Relaxed point defects in LaAl2N3 (Cmc21)

Each is one defect in a periodic cell, named by the atoms that it adds and removes. Nearby atoms may have rearranged, and its site needn't be the most stable one. Unless it was free, the lattice is the bulk crystal's, which may come from another functional.

One N vacancy (Al24La12N35, net moment 0.4 μB), relaxed in r2SCAN:
71
Lattice="10.2046 0 0 -5.1023 -8.722 -5.3289 -10.2046 -17.444 -21.3157" pbc="T T T"
N -12.407 -23.961 -24.806
N -8.002 -23.961 -24.806
Al -12.044 -22.292 -23.984
Al -8.365 -22.292 -23.984
N -7.243 -19.582 -22.143
N -2.962 -19.582 -22.143
N -5.102 -21.77 -21.473
La -10.205 -21.572 -21.453
N -10.205 -18.956 -21.493
La -5.102 -18.617 -21.47
Al -6.935 -21.252 -21.325
Al -3.27 -21.252 -21.325
Al -8.409 -18.368 -21.332
Al -1.796 -18.368 -21.332
N -8.103 -18.151 -19.473
N -2.102 -18.151 -19.473
La -10.205 -19.23 -18.789
N -5.102 -18.839 -18.835
La -5.102 -16.199 -18.815
Al -6.934 -19.359 -18.664
Al -3.271 -19.359 -18.664
Al -8.369 -16.508 -18.643
Al -1.835 -16.508 -18.643
N -8.138 -16.673 -16.797
N -2.067 -16.673 -16.797
N -7.256 -13.787 -16.808
N -2.949 -13.787 -16.808
N -5.102 -15.991 -16.181
La 0 -15.607 -16.021
Al -6.934 -15.466 -16.006
Al -3.27 -15.466 -16.006
N -7.243 -15.248 -14.156
N -2.962 -15.248 -14.156
N -2.162 -12.313 -14.147
N 2.162 -12.313 -14.147
N -5.102 -13.076 -13.479
La 0 -13.198 -13.444
Al -6.935 -13.577 -13.333
Al -3.27 -13.577 -13.333
N -2.14 -10.856 -11.487
N 2.14 -10.856 -11.487
N 0 -13.038 -10.796
La -5.102 -12.868 -10.789
N -5.102 -10.259 -10.826
La 0 -9.899 -10.806
Al -1.834 -12.528 -10.667
Al 1.834 -12.528 -10.667
Al -3.314 -9.653 -10.669
Al 3.314 -9.653 -10.669
N -3.003 -9.417 -8.817
N 3.003 -9.417 -8.817
N 0 -10.148 -8.176
La -5.102 -10.471 -8.133
La 0 -7.489 -8.147
N 5.102 -7.152 -8.137
Al -1.84 -10.628 -8.006
Al 1.84 -10.628 -8.006
Al -3.286 -7.745 -8.002
Al 3.286 -7.745 -8.002
N -2.168 -5.07 -6.155
N 2.168 -5.07 -6.155
N -2.994 -7.966 -6.15
N 2.994 -7.966 -6.15
N 0 -7.235 -5.474
La 5.102 -6.898 -5.55
Al -1.844 -6.744 -5.344
Al 1.844 -6.744 -5.344
N 2.943 -3.587 -3.487
N 7.262 -3.587 -3.487
La 5.102 -4.458 -2.807
N 0 -4.376 -2.833
